Relaxed structures: Zn4ZrP2As2

One point defect at a time was put into Zn4ZrP2As2: P-on-Zn antisite; As vacancy (4-fold site). The perfect cell has 36 atoms. Its lattice was held, and the atoms relaxed.

Zn4ZrP2As2 (P4/mmm), relaxed in PBEsol (VASP):
{"group": "P4/mmm", "cell": {"a": 3.901, "c": 11.378}, "sites": [["As", "1a", 0, 0, 0], ["As", "1b", 0, 0, 0.5], ["P", "2h", 0.5, 0.5, 0.2665], ["Zn", "4i", 0, 0.5, 0.1517], ["Zr", "1d", 0.5, 0.5, 0.5]]}

A neutral P-on-Zn antisite in Zn4ZrP2As2 (P4/mmm), 36-atom cell, relaxed in PBEsol (VASP):
36
Lattice="0 7.8014 0 -7.8014 0 0 3.9007 3.9007 11.3782" pbc="T T T"
As -3.745 7.801 0.062
As -0.156 7.801 0.062
Zn -1.95 3.901 1.253
Zn -5.851 7.801 1.688
Zn -3.83 1.865 1.756
Zn -0.071 1.865 1.756
Zn -5.851 3.901 1.752
Zn -3.83 5.936 1.756
Zn -0.071 5.936 1.756
P -5.851 1.933 3.013
P -5.851 5.869 3.013
P -1.95 2.234 3.059
P -1.95 5.568 3.059
Zn -1.95 7.801 3.587
Zr -5.851 2.01 5.661
Zr -1.95 2.023 5.687
As -3.95 3.901 5.692
As 0.049 3.901 5.692
Zr -5.851 5.791 5.661
Zr -1.95 5.778 5.687
As -3.861 7.801 5.684
As -0.04 7.801 5.684
Zn -1.95 7.801 7.802
P -1.95 5.546 8.306
P 1.95 5.942 8.322
P 1.95 9.661 8.322
P -1.95 10.056 8.306
P 1.95 7.801 9.6
Zn 1.95 3.901 9.695
Zn -3.798 5.912 9.669
Zn -0.103 5.912 9.669
Zn -3.798 9.691 9.669
Zn -0.103 9.691 9.669
Zn -1.95 3.901 10.153
As -3.709 7.801 11.301
As -0.192 7.801 11.301

A neutral As vacancy (4-fold site) in Zn4ZrP2As2 (P4/mmm), 36-atom cell, relaxed in PBEsol (VASP):
{"group": "I4/mmm", "cell": {"a": 7.801, "c": 22.756}, "sites": [["As", "2b", 0, 0, 0.5], ["As", "4c", 0, 0.5, 0], ["As", "4d", 0, 0.5, 0.25], ["As", "4e", 0, 0, 0.2609], ["P", "16m", 0.2317, 0.2317, 0.115], ["Zn", "16n", 0, 0.2491, 0.1834], ["Zn", "16n", 0, 0.2545, 0.3397], ["Zr", "8h", 0.2314, 0.2314, 0.5]]}
